Relaxed surfaces of Ni2PtB (Cmcm)

Miller indices refer to the conventional cell with roughly a = 2.8 Å, b = 8.4 Å, c = 7.1 Å. A slab's termination, or an adsorbate's site, needn't be the most stable one. Unless it was free, the lattice is the bulk crystal's, which may come from another functional.

A (010) slab (4 B, 8 Ni and 4 Pt atoms), relaxed in RPBE:
16
Lattice="2.8555 0 0 0 7.2124 0 0 0 21.4034" pbc="T T F"
Pt 0 1.803 7.117
Ni 1.428 4.097 7.643
Ni 1.428 6.722 7.643
B 0 5.409 8.267
B 1.428 1.803 8.725
Ni 0 0.518 9.513
Ni 0 3.088 9.513
Pt 1.428 5.409 9.989
Pt 1.428 1.803 11.414
Ni 0 4.124 11.891
Ni 0 6.694 11.891
B 1.428 5.409 12.678
B 0 1.803 13.137
Ni 1.428 0.49 13.76
Ni 1.428 3.116 13.76
Pt 0 5.409 14.286

A (010) slab with H2O added as an adsorbate (8 B, 2 H, 16 Ni, 1 O and 8 Pt atoms), relaxed in RPBE with the first 16 atoms held:
35
Lattice="5.7109 0 0 0 7.2124 0 0 0 21.4034" pbc="T T F"
Pt 0 1.803 5.867
Pt 2.855 1.803 5.867
Ni 1.428 4.097 6.393
Ni 4.283 4.097 6.393
Ni 1.428 6.722 6.393
Ni 4.283 6.722 6.393
B 0 5.409 7.017
B 2.855 5.409 7.017
B 1.428 1.803 7.475
B 4.283 1.803 7.475
Ni 0 0.518 8.263
Ni 2.855 0.518 8.263
Ni 0 3.088 8.263
Ni 2.855 3.088 8.263
Pt 1.428 5.409 8.739
Pt 4.283 5.409 8.739
Pt 1.428 1.818 10.178
Pt 4.283 1.817 10.154
Ni 2.888 6.699 10.62
Ni 5.677 6.699 10.623
Ni 0.056 4.122 10.658
Ni 2.802 4.124 10.658
B 4.284 5.356 11.4
B 1.427 5.484 11.424
B 2.854 1.815 11.873
B 5.708 1.81 11.872
Ni 1.427 0.458 12.46
Ni 4.278 0.517 12.514
Ni 4.284 3.141 12.474
Ni 1.419 3.059 12.658
Pt 2.865 5.447 13.032
Pt 5.701 5.437 13.031
O 1.596 2.707 14.931
H 2.154 1.907 14.972
H 2.208 3.439 15.141

A (010) slab with H2O added as an adsorbate (8 B, 2 H, 16 Ni, 1 O and 8 Pt atoms), relaxed in RPBE with the first 16 atoms held:
35
Lattice="5.7109 0 0 0 7.2124 0 0 0 21.4034" pbc="T T F"
Pt 0 1.803 5.867
Pt 2.855 1.803 5.867
Ni 1.428 4.097 6.393
Ni 4.283 4.097 6.393
Ni 1.428 6.722 6.393
Ni 4.283 6.722 6.393
B 0 5.409 7.017
B 2.855 5.409 7.017
B 1.428 1.803 7.475
B 4.283 1.803 7.475
Ni 0 0.518 8.263
Ni 2.855 0.518 8.263
Ni 0 3.088 8.263
Ni 2.855 3.088 8.263
Pt 1.428 5.409 8.739
Pt 4.283 5.409 8.739
Pt 1.427 1.802 10.155
Pt 4.284 1.802 10.155
Ni 2.855 4.122 10.63
Ni 2.855 6.698 10.635
Ni 0 4.122 10.652
Ni 0 6.693 10.659
B 1.429 5.407 11.411
B 4.282 5.407 11.411
B 0 1.808 11.882
B 2.855 1.804 11.877
Ni 1.436 0.5 12.512
Ni 4.275 0.5 12.512
Ni 1.439 3.115 12.505
Ni 4.272 3.115 12.505
Pt 0 5.413 13.045
Pt 2.855 5.411 13.022
H 0.767 4.504 15.687
H 4.944 4.504 15.687
O 0 5.104 15.68

A (010) slab with H2O added as an adsorbate (8 B, 2 H, 16 Ni, 1 O and 8 Pt atoms), relaxed in RPBE with the first 16 atoms held:
35
Lattice="5.7109 0 0 0 7.2124 0 0 0 21.4034" pbc="T T F"
Pt 0 1.803 5.867
Pt 2.855 1.803 5.867
Ni 1.428 4.097 6.393
Ni 4.283 4.097 6.393
Ni 1.428 6.722 6.393
Ni 4.283 6.722 6.393
B 0 5.409 7.017
B 2.855 5.409 7.017
B 1.428 1.803 7.475
B 4.283 1.803 7.475
Ni 0 0.518 8.263
Ni 2.855 0.518 8.263
Ni 0 3.088 8.263
Ni 2.855 3.088 8.263
Pt 1.428 5.409 8.739
Pt 4.283 5.409 8.739
Pt 1.428 1.803 10.165
Pt 4.283 1.803 10.161
Ni 0.002 4.123 10.64
Ni 2.854 4.124 10.639
Ni 0.002 6.695 10.64
Ni 2.854 6.695 10.639
B 1.428 5.409 11.423
B 4.284 5.409 11.418
B 0 1.803 11.88
B 2.856 1.803 11.886
Ni 1.428 0.492 12.519
Ni 4.284 0.49 12.509
Ni 1.428 3.114 12.519
Ni 4.284 3.116 12.509
Pt 0 5.409 13.037
Pt 2.857 5.409 13.037
H 2.127 1.041 16.142
O 1.527 1.803 16.103
H 2.127 2.565 16.142

A (010) slab with NH3 added as an adsorbate (8 B, 3 H, 1 N, 16 Ni and 8 Pt atoms), relaxed in RPBE with the first 16 atoms held:
36
Lattice="5.7109 0 0 0 7.2124 0 0 0 21.4034" pbc="T T F"
Pt 0 1.803 5.867
Pt 2.855 1.803 5.867
Ni 1.428 4.097 6.393
Ni 4.283 4.097 6.393
Ni 1.428 6.722 6.393
Ni 4.283 6.722 6.393
B 0 5.409 7.017
B 2.855 5.409 7.017
B 1.428 1.803 7.475
B 4.283 1.803 7.475
Ni 0 0.518 8.263
Ni 2.855 0.518 8.263
Ni 0 3.088 8.263
Ni 2.855 3.088 8.263
Pt 1.428 5.409 8.739
Pt 4.283 5.409 8.739
Pt 1.421 1.802 10.147
Pt 4.29 1.803 10.146
Ni 2.855 4.11 10.621
Ni 2.855 6.708 10.621
Ni 0 4.127 10.675
Ni 0 6.69 10.679
B 1.445 5.408 11.377
B 4.265 5.408 11.376
B 2.855 1.806 11.862
B 5.71 1.803 11.882
Ni 1.451 0.507 12.513
Ni 4.259 0.507 12.512
Ni 1.449 3.104 12.51
Ni 4.261 3.104 12.509
Pt 2.854 5.412 13
Pt 5.71 5.411 13.042
N 5.705 5.395 15.268
H 5.599 4.44 15.613
H 0.878 5.779 15.608
H 4.928 5.963 15.611

A (010) slab with NH3 added as an adsorbate (8 B, 3 H, 1 N, 16 Ni and 8 Pt atoms), relaxed in RPBE with the first 16 atoms held:
36
Lattice="5.7109 0 0 0 7.2124 0 0 0 21.4034" pbc="T T F"
Pt 0 1.803 5.867
Pt 2.855 1.803 5.867
Ni 1.428 4.097 6.393
Ni 4.283 4.097 6.393
Ni 1.428 6.722 6.393
Ni 4.283 6.722 6.393
B 0 5.409 7.017
B 2.855 5.409 7.017
B 1.428 1.803 7.475
B 4.283 1.803 7.475
Ni 0 0.518 8.263
Ni 2.855 0.518 8.263
Ni 0 3.088 8.263
Ni 2.855 3.088 8.263
Pt 1.428 5.409 8.739
Pt 4.283 5.409 8.739
Pt 4.283 1.815 10.147
Pt 1.428 1.826 10.19
Ni 2.897 6.693 10.616
Ni 5.669 6.693 10.616
Ni 0.07 4.123 10.663
Ni 2.786 4.123 10.663
B 4.283 5.344 11.404
B 1.428 5.507 11.43
B 2.86 1.793 11.865
B 5.706 1.793 11.865
Ni 1.428 0.426 12.442
Ni 4.283 0.502 12.515
Ni 4.283 3.131 12.455
Ni 1.428 3.019 12.721
Pt 2.868 5.431 13.035
Pt 5.698 5.431 13.035
N 1.428 2.661 14.762
H 1.428 1.658 14.967
H 0.6 3.085 15.185
H 2.256 3.085 15.185
